Relaxed structures: Pm-3m BaNbO3(100) on I41/amd Mo2N(100)

2 cells of BaNbO3(100) on 1 of Mo2N(100), with [010] along [010]; the film is strained by +4.1% and −3.2% in the plane and +0.0% along its normal. The learned potential PET-MAD placed the film on the substrate, for up to three pairs of terminations. DFT then relaxed up to 6 Å on each side of the interface, with the rest of the substrate held and the rest of the film rigid, and the same atoms of each slab alone.

The interface (6 Ba, 24 Mo, 12 N, 6 Nb and 18 O atoms), relaxed in r2SCAN+rVV10:
66
Lattice="4.2552 0 0 0 7.9133 0 0 0 38.4" pbc="T T F"
N 2.127 0.152 7.657
N 4.254 5.768 7.656
Mo 2.128 5.973 7.948
Mo 4.254 7.864 7.951
Mo 2.127 2.135 8.056
Mo 0.002 3.792 8.055
Mo 4.251 6.005 9.909
Mo 2.131 7.835 9.906
Mo 0.001 1.75 10.048
N 2.127 2.045 10.042
N 0 3.882 10.04
Mo 2.13 4.178 10.044
Mo 0.003 0.13 12.15
Mo 2.127 2.078 12.144
Mo 0.001 3.855 12.145
Mo 2.127 5.805 12.149
N 4.249 5.954 12.057
N 2.126 7.891 12.056
Mo 2.128 4.019 14.208
N 4.255 3.974 14.234
Mo 0.006 6.035 14.223
Mo 2.124 7.808 14.218
Mo 4.255 1.901 14.263
N 2.128 1.951 14.25
Mo 2.13 5.808 16.295
N 0.001 5.956 16.348
Mo 0 0.122 16.405
Mo 2.132 2.071 16.374
Mo 4.255 3.873 16.43
N 2.128 7.894 16.367
Mo 2.133 4.152 18.39
Mo 4.244 1.81 18.461
N 2.111 2.039 18.464
N 0.008 3.95 18.495
Mo 0.011 6.021 18.492
Mo 2.132 7.81 18.456
Nb 2.145 5.952 20.478
Nb 2.193 1.939 20.564
O 2.16 3.934 20.585
O 0.02 5.919 20.624
O 0.046 1.936 20.664
O 2.145 7.907 20.691
O 2.174 2.002 22.634
Ba 0.039 3.962 22.559
Ba 0.036 7.885 22.594
O 2.159 5.909 22.651
Nb 2.168 1.976 24.644
Nb 2.165 5.926 24.633
O 0.041 1.972 24.652
O 2.166 3.948 24.696
O 0.037 5.926 24.652
O 2.166 7.91 24.672
O 2.169 1.974 26.689
Ba 0.038 3.949 26.654
O 2.169 5.931 26.689
Ba 0.038 7.906 26.654
Nb 2.168 1.973 28.741
O 2.17 3.951 28.72
Nb 2.168 5.93 28.741
O 2.17 7.908 28.72
O 0.04 1.973 28.755
O 0.04 5.929 28.755
O 2.165 1.971 30.744
Ba 0.047 3.953 30.658
O 2.165 5.927 30.744
Ba 0.047 7.91 30.658

The strained slab of Pm-3m BaNbO3(100) alone (6 Ba, 6 Nb and 18 O atoms), relaxed in r2SCAN+rVV10:
30
Lattice="4.2552 0 0 0 7.9133 0 0 0 24" pbc="T T F"
O 2.228 3.941 6.911
O 2.228 7.897 6.911
O 0.045 1.962 6.978
Nb 2.362 1.963 7.021
O 0.154 5.919 6.978
Nb 2.092 5.919 7.021
O 2.229 1.962 8.951
Ba 0.1 3.94 8.961
O 2.228 5.919 8.951
Ba 0.1 7.897 8.961
O 0.102 1.962 11.005
Nb 2.23 1.962 10.999
O 2.229 3.941 11.002
O 0.102 5.919 11.005
Nb 2.228 5.919 10.999
O 2.229 7.897 11.002
Ba 0.1 3.939 13.019
Ba 0.1 7.895 13.019
O 2.231 1.964 13.053
O 2.231 5.92 13.053
O 0.102 1.962 15.12
Nb 2.23 1.963 15.105
O 2.232 3.941 15.085
O 0.102 5.919 15.12
Nb 2.23 5.92 15.105
O 2.232 7.898 15.085
Ba 0.109 3.943 17.023
Ba 0.109 7.899 17.023
O 2.227 1.96 17.109
O 2.227 5.917 17.109
